Relaxed structures from a DFT study of perovskite BaSnO3; (001) film at 0% biaxial strain

They can include metastable forms, forms that only their symmetry keeps from distorting, and reference structures, such as a clean host or a free molecule. Many lattices were held, and may come from another functional. Learned potentials proposed many of the starting structures, and made any amorphous part.

A crystal, started in the perovskite structure (BaSnO3), relaxed in PBEsol while clamped as a (001) film:
{"group": "Pm-3m", "cell": {"a": 4.122}, "sites": [["Ba", "1b", 0.5, 0.5, 0.5], ["O", "3d", 0, 0, 0.5], ["Sn", "1a", 0, 0, 0]]}

A crystal, started in the perovskite structure (BaSnO3), relaxed in PBEsol while clamped as a (001) film:
{"group": "Fmmm", "cell": {"a": 8.24, "b": 8.245, "c": 8.245}, "sites": [["Ba", "8h", 0, 0.25, 0.5], ["O", "8f", 0.25, 0.25, 0.25], ["O", "8g", 0.2361, 0, 0], ["O", "8i", 0, 0, 0.2639], ["Sn", "8d", 0.25, 0, 0.25]]}

A crystal, started in the perovskite structure (BaSnO3), relaxed in r2SCAN+rVV10 while clamped as a (001) film:
{"group": "Pm-3m", "cell": {"a": 4.121}, "sites": [["Ba", "1b", 0.5, 0.5, 0.5], ["O", "3d", 0, 0, 0.5], ["Sn", "1a", 0, 0, 0]]}

A crystal, started in the perovskite structure (BaSnO3), relaxed in LDA while clamped as a (001) film:
{"group": "Fmmm", "cell": {"a": 8.168, "b": 8.17, "c": 8.17}, "sites": [["Ba", "8h", 0, 0.25, 0.5], ["O", "8f", 0.25, 0.25, 0.25], ["O", "8g", 0.24, 0, 0], ["O", "8i", 0, 0, 0.26], ["Sn", "8d", 0.25, 0, 0.25]]}
